Relaxed surfaces of MgV2O8H4 (C2)

Miller indices refer to the conventional cell with roughly a = 10.2 Å, b = 6.0 Å, c = 5.1 Å, beta = 114.3°. A slab's termination, or an adsorbate's site, needn't be the most stable one. Unless it was free, the lattice is the bulk crystal's, which may come from another functional.

A (100) slab (12 H, 3 Mg, 24 O and 6 V atoms), relaxed in r2SCAN+rVV10:
45
Lattice="5.061 0 0 0 6.1009 0 0 0 27.9267" pbc="T T F"
H 4.007 5.431 7.317
H 2.111 1.35 8.235
O 4.338 2.077 8.207
O 1.686 3.989 8.259
O 4.097 5.35 8.272
O 1.548 0.568 8.351
V 4.978 1.044 9.309
Mg 4.965 3.751 9.253
V 2.421 5.015 9.303
O 3.439 0.567 10.274
O 3.25 4.017 10.347
O 0.811 5.297 10.31
O 0.55 2.131 10.39
H 3.545 0.638 11.248
H 0.957 5.295 11.292
H 1.019 2.302 11.96
H 3.544 3.753 12.042
O 1.468 5.213 12.842
O 3.816 0.997 12.906
O 1.144 2.333 12.943
O 3.618 3.657 13.018
Mg 2.053 0.765 13.963
V 4.584 2.019 13.963
V 2.053 4.138 13.963
O 0.488 3.657 14.909
O 0.29 0.997 15.021
O 2.962 2.333 14.983
O 2.638 5.213 15.084
H 0.562 3.753 15.885
H 3.087 2.302 15.967
H 3.149 5.295 16.635
H 0.561 0.638 16.679
O 3.556 2.131 17.537
O 0.856 4.017 17.58
O 3.295 5.297 17.617
O 0.667 0.567 17.653
V 4.189 1.044 18.617
V 1.685 5.015 18.623
Mg 4.202 3.751 18.673
O 2.558 0.568 19.575
H 1.995 1.35 19.692
O 4.83 2.077 19.72
O 2.42 3.989 19.668
O 0.009 5.35 19.655
H 0.099 5.431 20.609

A (310) slab (16 H, 4 Mg, 32 O and 8 V atoms), relaxed in r2SCAN+rVV10 with the first 23 atoms held:
60
Lattice="5.061 0 0 2.053 10.2805 0 0 0 25.7067" pbc="T T F"
H 3.555 4.61 10.821
O 1.471 6.263 10.868
Mg 2.053 8.245 11.115
O 2.96 10.104 11.304
H 1.02 3.278 11.412
H 3.559 1.508 11.456
O 3.62 4.961 11.736
O 5.349 8.94 11.955
H 1.033 0.25 12.191
O 1.146 3.749 12.276
V 2.053 5.817 12.358
O 3.818 2.54 12.84
O 2.635 7.286 12.867
V 4.584 3.93 13.324
O 5.547 5.821 13.415
O 1.471 0.832 13.648
H 5.608 9.46 13.601
Mg 2.053 2.814 13.895
O 2.96 4.674 14.083
H 5.612 6.357 14.235
H 3.073 8.128 14.191
O 5.673 9.811 14.516
O 5.349 3.51 14.734
O 5.847 4.146 6.92
O 2.187 6.674 7.556
V 1.586 5.063 8.026
O 4.259 1.406 8.073
H 2.934 7.007 8.084
Mg 4.516 3.396 8.345
H 2.148 0.742 8.419
H 6.161 8.741 8.629
O 2.762 4.131 8.736
O 1.55 0.146 8.894
O 5.216 5.173 9.111
V 4.995 0.975 9.493
O 6.222 9.192 9.48
O 5.534 2.464 9.967
H 5.515 5.602 9.969
O 3.809 8.009 10.028
O 3.474 0.977 10.628
V 4.55 9.38 10.571
H 3.11 5.112 15.002
O 3.214 8.568 15.066
V 2.066 0.392 15.152
O 2.667 1.843 15.628
O 5.845 7.375 15.61
H 4.984 1.185 16.101
V 6.659 8.746 16.096
O 0.464 0.389 16.207
O 3.484 5.671 16.287
H 5.572 3.725 16.57
Mg 4.114 7.603 16.75
O 4.986 9.523 16.855
O 5.447 3.964 17.507
O 2.334 8.33 17.485
H 5.054 9.986 17.698
V 4.055 5.099 17.763
H 1.897 4.181 18.308
O 4.602 6.5 18.418
O 2.786 4.365 18.703

A (10-1) slab (20 H, 5 Mg, 40 O and 10 V atoms), relaxed in r2SCAN+rVV10:
75
Lattice="6.1009 0 0 0 9.417 0 0 0 27.6546" pbc="T T F"
H 2.532 2.84 7.071
O 2.589 3.773 7.307
O 0.403 7.585 7.524
H 0.134 6.628 7.645
O 0.87 0.722 7.77
O 5.864 5.027 7.78
V 1.239 4.42 8.447
Mg 4.047 4.746 8.465
V 0.724 8.841 8.672
O 2.275 5.641 9.034
H 2.328 7.244 9.344
O 0.927 3.278 9.545
O 2.253 8.237 9.475
O 5.37 8.296 9.811
O 4 3.426 9.938
H 5.107 7.346 9.906
H 0.7 1.672 10.057
H 3.911 2.452 10.119
O 0.678 0.724 10.336
O 4.831 5.77 10.306
O 3.945 1.023 10.654
Mg 2.312 9.311 11.216
V 4.422 4.527 11.321
V 5.065 0.034 11.365
O 4.036 8.333 12.034
O 5.701 3.848 12.113
H 2.518 2.939 12.316
O 2.835 3.868 12.303
O 0.799 8.46 12.343
H 5.662 2.076 12.558
H 4.068 6.759 12.576
H 0.889 7.514 12.61
O 5.564 1.132 12.801
O 2.137 1.21 12.904
O 4.128 5.812 12.857
O 1.33 6.048 13.181
V 1.152 0.257 13.827
V 2.403 4.965 13.827
Mg 5.756 4.965 13.827
O 1.33 3.882 14.473
O 4.128 4.118 14.797
O 2.137 8.72 14.751
O 5.564 8.799 14.853
H 0.889 2.416 15.044
H 4.068 3.171 15.078
H 5.662 7.854 15.096
O 0.799 1.471 15.312
H 2.518 6.991 15.338
O 2.835 6.063 15.352
O 5.701 6.082 15.541
O 4.036 1.597 15.621
V 5.065 0.479 16.289
V 4.422 5.403 16.333
Mg 2.312 0.619 16.439
O 3.945 8.907 17
O 4.831 4.16 17.349
O 0.678 9.206 17.319
H 3.911 7.478 17.536
H 0.7 8.258 17.597
H 5.107 2.585 17.749
O 4 6.504 17.717
O 5.37 1.634 17.844
O 0.927 6.652 18.11
O 2.253 1.693 18.18
H 2.328 2.686 18.311
O 2.275 4.289 18.621
V 0.724 1.09 18.983
Mg 4.047 5.185 19.19
V 1.239 5.51 19.208
O 5.864 4.903 19.875
O 0.87 9.208 19.885
H 0.134 3.302 20.01
O 0.403 2.345 20.13
O 2.589 6.157 20.348
H 2.532 7.09 20.584
